Relaxed structures: amorphous Al73Hf27 oxynitride with 47% N

A learned potential made each cell by melting and quenching, and DFT then relaxed it at 0 K.

A cell of the glass, with its volume free (Al31Hf12N27O30), relaxed in r2SCAN+rVV10:
100
Lattice="10.5584 0 0 0 10.5584 0 0 0 10.5584" pbc="T T T"
O 6.977 5.386 0.015
Al 6.636 7.072 0.092
O 5.31 0.581 0.418
O 4.289 4.696 0.425
O 0.287 6.01 0.368
Al 9.577 9.124 0.379
N 2.575 7.316 0.694
N 1.896 3.938 1.261
O 3.076 1.167 1.389
N 10.466 1.471 1.442
O 5.674 7.609 1.482
Al 0.313 4.745 1.611
N 9.093 4.187 1.673
O 7.45 1.315 1.773
Al 3.933 7.459 1.936
Al 4.689 1.309 1.972
N 10.215 8.706 2.015
Hf 1.624 2.054 2.304
Al 3.566 4.26 2.297
Hf 1.247 7.498 2.399
O 4.955 3.041 2.525
Hf 9.009 2.242 2.726
O 3.101 8.834 2.665
N 3.466 5.996 2.957
Al 6.533 7.905 3.005
O 7.356 9.452 3.061
Al 9.03 5.382 3.203
N 0.318 5.741 3.186
O 7.657 6.579 3.34
Al 9.127 9.311 3.313
O 4.992 0.613 3.585
O 2.665 3.399 3.718
O 9.416 0.361 3.907
N 0.15 2.682 3.92
O 2.059 0.614 3.964
Al 6.708 0.338 4.121
Al 5.688 3.081 4.237
O 5.213 7.887 4.155
Al 2.666 9.489 4.205
N 7.326 2.133 4.328
O 1.489 8.162 4.388
Hf 1.059 4.352 4.59
N 5.668 4.841 4.822
N 8.744 4.626 4.86
Al 7.243 5.686 4.931
Hf 4.16 6.098 4.869
O 9.235 8.435 4.854
Al 3.44 1.239 5.093
Hf 0.281 1.005 5.158
O 4.565 2.501 5.575
Al 0.265 8.258 5.616
Al 5.005 8.895 5.675
N 6.637 9.759 5.692
Al 8.29 2.92 5.751
N 3.533 10.032 5.816
O 2.666 5.101 5.962
Al 7.973 8.439 6.102
N 2.054 1.862 6.448
O 0.007 6.738 6.393
O 9.642 1.894 6.484
O 0.228 4.234 6.495
N 7.545 6.668 6.492
N 0.667 9.786 6.507
N 4.63 7.341 6.622
Al 9.134 5.456 6.776
O 7.02 1.8 7.06
Al 7.156 0.118 7.189
O 8.085 4.018 7.228
Al 2.167 0.103 7.262
Hf 3.673 3.202 7.366
Hf 1.4 5.711 7.494
Al 5.982 6.272 7.476
N 8.493 9.401 7.637
Hf 0.553 2.662 7.85
Al 6.739 3.229 7.96
N 5.341 4.487 8.106
Al 10.299 9.8 8.147
Al 4.122 7.798 8.31
O 4.146 1.615 8.454
N 2.081 4.02 8.573
N 9.691 5.556 8.633
N 0.865 0.707 8.727
N 2.558 6.882 8.667
O 6.31 10.307 8.839
Al 7.334 8.685 8.903
N 5.856 7.487 9.007
O 3.414 9.426 8.981
Al 4.559 0.221 9.401
O 9.847 2.738 9.518
N 0.239 8.6 9.551
Al 9.881 6.981 9.709
N 6.986 2.979 9.784
Al 2.036 8.277 9.791
Al 5.679 4.333 10.003
Hf 8.726 4.31 10.119
O 8.999 0.105 10.174
Al 10.469 1.219 10.238
Hf 2.478 5.294 10.336
N 8.257 7.925 10.35
Hf 7.214 1.093 10.47

A cell of the glass, with its volume free (Al33Hf11N27O31), relaxed in r2SCAN+rVV10:
102
Lattice="10.5115 0 0 0 10.5115 0 0 0 10.5115" pbc="T T T"
N 3.343 9.082 0.025
Al 4.074 1.641 0.114
Hf 0.745 4.905 0.097
O 4.164 6.227 0.075
Hf 9.334 1.82 0.187
N 6.292 8.065 0.236
Al 0.079 8.049 0.29
Al 1.868 10.259 0.281
Al 3.555 4.6 0.39
O 1.361 6.874 0.415
N 5.509 0.577 0.484
Al 6.368 3.906 0.558
O 2.406 1.415 0.711
Al 2.97 7.384 0.741
O 6.805 5.577 0.775
N 7.619 2.616 1.089
N 4.62 3.229 1.051
N 8.925 8.033 1.079
Hf 5.022 9.186 1.348
O 0.741 9.356 1.303
O 9.972 5.244 1.497
Al 7.341 7.116 1.566
N 2.137 4.399 1.701
O 10.214 1.05 1.927
Al 6.428 1.377 1.864
O 3.716 7.687 2.277
Hf 9.386 9.603 2.421
Al 3.381 3.211 2.517
O 7.728 0.268 2.729
Al 0.791 1.791 3.14
O 10.222 3.232 3.247
Hf 0.579 5.098 3.159
O 2.678 1.719 3.295
N 7.009 7.524 3.303
N 5.129 9.904 3.323
Hf 8.193 2.887 3.408
N 6.027 2.034 3.53
N 7.211 4.507 3.742
O 1.352 6.887 3.678
Al 2.912 7.746 3.817
O 4.079 4.128 3.861
Al 3.636 0.215 4.099
Al 6.559 0.388 4.19
Al 5.72 3.665 4.33
O 9.495 6.005 4.268
Al 7.679 6.148 4.307
Al 5.786 8.377 4.382
N 9.867 9.164 4.417
N 2.389 9.412 4.366
N 0.476 1.319 4.868
O 1.638 4.183 4.876
Al 10.389 7.391 4.929
Al 0.902 10.082 5.142
N 4.293 7.445 5.225
N 8.027 2.067 5.398
Al 3.36 4.148 5.473
N 6.814 9.624 5.529
O 4.271 0.432 5.777
Al 1.258 2.713 5.766
Al 8.595 9.164 5.935
O 6.832 6.365 5.957
Al 9.58 1.477 6.07
N 5.39 4.028 6.182
O 1.153 7.465 6.152
O 2.897 2.601 6.446
Al 5.083 6.196 6.483
Hf 2.851 8.527 6.494
N 9.205 7.557 6.597
O 3.391 5.195 6.92
Al 5.739 10.323 6.906
O 0 2.749 6.994
Hf 7.155 3.031 6.951
N 1.658 10.267 6.95
O 9.437 10.471 6.975
Al 3.217 0.782 7.236
Al 8.07 6.308 7.233
O 8.47 4.575 7.387
N 5.788 1.629 7.689
Al 0.235 7.3 7.75
O 4.309 9.546 7.758
Hf 4.307 3.403 8.06
Al 9.971 3.982 8.166
Al 2.266 5.688 8.23
O 5.171 6.901 8.21
Al 0.273 10.088 8.171
N 2.515 7.488 8.257
O 6.919 9.724 8.31
N 0.405 5.558 8.424
O 8.225 2.268 8.754
N 3.374 1.668 8.865
O 7.644 6.692 8.896
Al 4.042 8.215 8.942
N 10.226 8.551 9.062
Hf 6.806 0.922 9.321
O 5.788 4.254 9.302
N 2.678 4.198 9.351
O 0.771 0.6 9.554
Al 1.736 2.264 9.583
Hf 8.07 8.561 9.603
N 0.076 3.134 9.778
Al 6.004 6.309 9.752
O 8.461 0.047 10.318

A cell of the glass, with its volume free (Al31Hf12N27O30), relaxed in r2SCAN+rVV10:
100
Lattice="10.5434 0 0 0 10.5434 0 0 0 10.5434" pbc="T T T"
Al 8.08 5.049 0.025
N 10.43 9.575 0.324
O 4.932 9.484 0.365
N 2.134 3.024 0.511
N 2.716 7.944 0.55
Al 9.398 8.071 0.789
Al 2.992 4.613 1.024
N 7.64 8.544 1.005
N 1.332 5.555 1.058
N 2.235 0.066 1.497
Al 8.989 2.448 1.484
O 7.31 5.584 1.529
O 7.438 1.384 1.624
O 4.339 2.037 1.634
Al 2.492 1.862 1.903
Al 1.633 7.268 1.912
O 5.233 7.324 1.98
Al 7.292 10.045 2.02
Al 0.448 10.393 1.977
Al 7.054 7.254 2.103
Hf 3.825 9.4 2.089
N 10.287 7.276 2.285
Al 10.513 5.417 2.382
N 10.111 1.402 2.515
N 9.269 4.006 2.559
O 3.571 4.91 2.665
Hf 5.907 1.768 2.96
N 5.644 10.21 3.031
Al 4.261 6.47 3.244
N 2.847 7.703 3.258
O 8.574 9.701 3.293
N 2.101 2.488 3.58
Hf 7.665 4.926 3.567
O 0.52 9.459 3.595
Al 9.548 8.254 3.747
O 0.902 4.886 3.801
N 7.905 7.104 3.833
Hf 0.005 2.949 3.943
O 6.433 3.45 3.93
Al 2.541 4.259 3.985
Al 9.176 0.617 4.057
O 3.147 10.222 4.224
O 7.608 1.378 4.279
N 5.534 5.872 4.397
Al 1.978 8.822 4.451
Al 2.925 1.396 4.748
O 4.735 1.512 4.852
Al 4.958 10.198 4.859
Al 6.443 7.314 4.963
O 5.176 8.467 5.176
N 8.844 4.543 5.274
N 10.127 1.49 5.363
O 9.883 7.982 5.539
N 3.108 4.399 5.643
Hf 7.465 2.722 5.837
Al 4.815 4.946 5.794
Al 8.894 6.488 5.836
N 2.006 8.389 6.218
O 2.475 1.698 6.426
O 7.319 7.209 6.474
O 4.461 10.214 6.709
O 6.789 1.053 6.762
N 5.833 3.676 6.753
Hf 3.889 8.183 6.815
Al 0.649 1.37 6.864
Al 2.416 3.532 7.049
Al 9.711 4.254 6.956
Hf 4.762 1.765 7.146
Al 0.373 8.768 7.051
O 0.658 3.261 7.19
O 4.666 6.185 7.192
O 8.578 3.074 7.535
N 9.378 5.959 7.519
N 0.564 10.434 7.963
O 9.359 8.648 8.303
Al 7.043 0.414 8.402
N 3.706 3.267 8.365
Hf 7.677 7.591 8.382
O 6.506 9.235 8.524
Hf 5.274 4.734 8.57
Al 10.411 6.432 8.844
O 3.989 8.392 8.797
O 1.181 7.634 8.935
N 5.522 1.214 9.038
O 1.074 5.138 9.117
Al 8.305 2.712 9.22
Al 4.75 10.038 9.176
Al 9.726 10.248 9.191
N 3.072 0.393 9.255
N 8.458 0.928 9.345
O 6.37 6.461 9.444
O 6.971 3.965 9.609
Hf 1.847 9.529 9.942
Hf 3.817 2.014 10.007
Al 2.163 6.422 9.972
O 9.122 6.592 10.141
N 3.865 5.556 10.194
N 9.399 3.571 10.476
Al 0.681 4.023 10.467
Hf 4.842 7.415 10.464

A cell of the glass, with its volume free (Al31Hf12N27O30), relaxed in r2SCAN+rVV10:
100
Lattice="10.3883 0 0 0 10.3883 0 0 0 10.3883" pbc="T T T"
O 5.716 4.814 0.089
N 5.133 0.55 0.242
Hf 7.252 0.096 0.288
Al 9.47 6.692 0.343
O 2.991 8.548 0.417
N 9.387 0.155 0.61
Al 6.114 6.505 0.582
N 7.413 2.347 0.683
O 0.407 8.135 0.7
Al 9.252 2.071 0.78
Hf 1.241 4.315 0.763
Al 3.939 1.804 0.941
Al 1.641 9.7 1.017
Al 2.97 6.841 1.141
N 7.801 6.465 1.252
Hf 4.782 9.306 1.54
O 4.67 7.027 1.643
O 2.997 0.466 1.696
N 10.375 5.633 1.733
O 4.749 2.74 2.241
N 6.823 9.29 2.169
Al 6.56 2.76 2.359
O 2.213 3.798 2.416
Al 9.89 0.213 2.45
O 9.696 1.987 2.551
Al 8.767 5.457 2.642
Al 7.419 7.581 2.687
N 1.068 9.688 2.779
N 2.268 6.636 2.866
Hf 0.452 7.629 2.905
N 7.462 4.219 3.222
Al 2.658 0.053 3.522
Al 1.424 4.93 3.542
N 8.881 7.079 3.649
N 4.135 9.245 3.619
O 4.539 5.042 3.705
N 6.937 1.591 3.751
Al 3.732 3.367 3.751
O 6.177 6.927 3.798
Hf 4.093 7.084 3.842
O 9.156 9.889 3.91
Hf 7.146 10.069 4.048
O 2.838 1.755 4.123
Hf 8.995 3.047 4.211
Al 6.208 5.153 4.244
N 10.115 4.717 4.291
O 2.425 4.27 4.859
N 0.649 7.644 5.125
O 5.044 3.062 5.241
Al 9.653 6.335 5.167
O 0.038 1.616 5.379
Al 6.521 1.99 5.547
Hf 0.034 9.6 5.548
Al 1.857 1.577 5.605
N 2.134 10.122 5.627
O 6.189 9.338 5.651
N 3.704 7.374 5.942
Hf 4.153 9.552 5.978
O 7.973 0.667 6.08
N 7.96 3.104 6.051
O 6.216 5.42 6.055
Al 1.845 7.306 6.505
Al 2.264 4.248 6.569
O 5.199 1.078 6.668
Al 9.239 1.892 6.815
N 8.919 5.895 6.801
Al 4.79 6.143 6.822
Al 4.418 2.727 6.933
Al 7.569 4.639 6.925
Al 7.432 9.649 7.048
N 2.511 2.468 7.103
N 9.22 8.913 7.076
O 3.941 4.588 7.203
N 1.381 5.618 7.289
O 10.289 3.199 7.6
O 6.792 7.89 7.554
Al 8.45 7.378 7.708
Al 10.059 4.909 7.865
O 10.199 0.764 7.962
N 1.468 8.159 8.248
N 4.301 9.511 8.158
Al 5.387 0.774 8.645
O 7.782 4.37 8.645
O 4.811 6.498 8.562
N 7.121 0.034 8.694
N 5.29 2.758 8.665
Al 5.491 8.178 8.664
Hf 1.217 2 8.81
Al 1.477 6.445 8.939
Al 2.767 9.161 9.03
Hf 10.075 9.373 9.046
Hf 4.135 4.476 9.307
O 8.875 7.75 9.388
O 10.342 5.646 9.483
O 1.639 0.051 9.707
Al 6.757 3.428 9.691
O 2.961 2.88 10.187
N 2.588 5.675 10.198
N 0.193 2.857 10.281
O 5.945 8.211 10.326

A cell of the glass, with its volume free (Al31Hf12N27O30), relaxed in r2SCAN+rVV10:
100
Lattice="10.5375 0 0 0 10.5375 0 0 0 10.5375" pbc="T T T"
Al 2.816 6.726 0.054
Al 3.831 9.561 0.15
O 5.492 10.26 0.212
N 3.084 4.886 0.445
Al 9.633 8.52 0.52
Al 7.152 6.508 0.557
N 0.929 6.711 0.619
Al 6.778 9.122 0.632
O 8.387 9.864 0.619
Al 1.212 4.885 0.686
Al 1.047 0.446 0.78
N 3.685 7.973 1.089
Al 8.499 0.933 1.246
N 10.215 1.698 1.191
N 5.154 2.626 1.206
N 2.819 0.143 1.263
N 8.718 7.096 1.316
O 0.42 9.412 1.282
O 8.114 3.715 1.384
N 5.866 5.731 1.773
Hf 4.215 4.307 2.042
O 0.119 4.57 1.956
Al 3.879 1.48 2.082
Al 9.677 3.204 2.253
O 2.579 2.691 2.441
N 6.433 8.847 2.449
Hf 2.172 8.935 2.401
Al 7.053 4.527 2.544
Hf 10.009 6.475 2.736
Hf 4.921 7.388 2.762
O 7.844 0.887 2.928
O 3.433 5.852 3.38
Al 6.279 10.45 3.392
O 8.429 5.283 3.489
Al 1.318 1.863 3.591
O 1.103 7.647 3.593
N 4.779 0.942 3.744
O 3.663 8.761 3.784
N 1.402 10.455 3.792
N 10.094 2.587 3.976
N 6.121 3.848 3.979
O 9.237 8.144 4.038
Al 7.467 8.214 3.971
O 0.488 5.386 4.407
Al 2.005 6.284 4.421
Al 8.785 1.31 4.487
N 6.261 6.931 4.566
Al 0.102 9.234 4.7
Al 5.61 2.303 4.821
O 2.445 2.121 4.883
O 6.867 9.642 4.891
Hf 3.117 0.134 5.005
Hf 7.185 5.124 5.175
Al 10.399 3.986 5.263
O 9.589 0.034 5.41
N 7.294 1.637 5.649
Hf 4.788 6.703 6.032
N 2.693 6.494 6.088
O 4.548 2.584 6.22
N 8.812 4.217 6.291
O 3.955 9.39 6.317
N 0.869 8.945 6.418
Al 7.134 10.423 6.43
Al 2.625 2.766 6.533
O 1.159 3.858 6.468
N 5.903 5.165 6.857
O 2.226 1.043 7.042
Hf 7.885 2.642 7.33
Hf 2.519 8.212 7.349
Al 1.925 5.358 7.44
O 8.275 9.417 7.368
Al 4.967 3.729 7.538
Hf 10.201 10.056 7.565
N 5.136 7.612 7.735
O 6.033 0.148 7.797
Al 9.156 5.227 7.787
O 8.069 6.601 7.809
O 9.438 1.485 7.888
N 3.204 4.09 7.904
Al 4.886 9.4 7.891
O 0.202 5.794 8.071
Al 6.343 6.411 8.466
N 6.303 2.986 8.638
Al 8.245 8.173 8.629
Al 2.571 0.676 8.705
N 2.324 6.841 8.826
N 3.352 9.587 8.922
O 8.909 3.908 9.034
N 9.976 8.503 9.188
Al 0.564 7.033 9.333
O 0.866 0.646 9.464
N 3.532 1.911 9.55
Al 2.887 3.592 9.619
Hf 10.08 2.3 9.677
O 6.812 5.283 9.842
N 6.881 7.875 9.843
Hf 5.427 1.619 9.942
O 1.046 3.606 9.936
Al 7.422 3.643 10.122
O 7.95 1.833 10.32
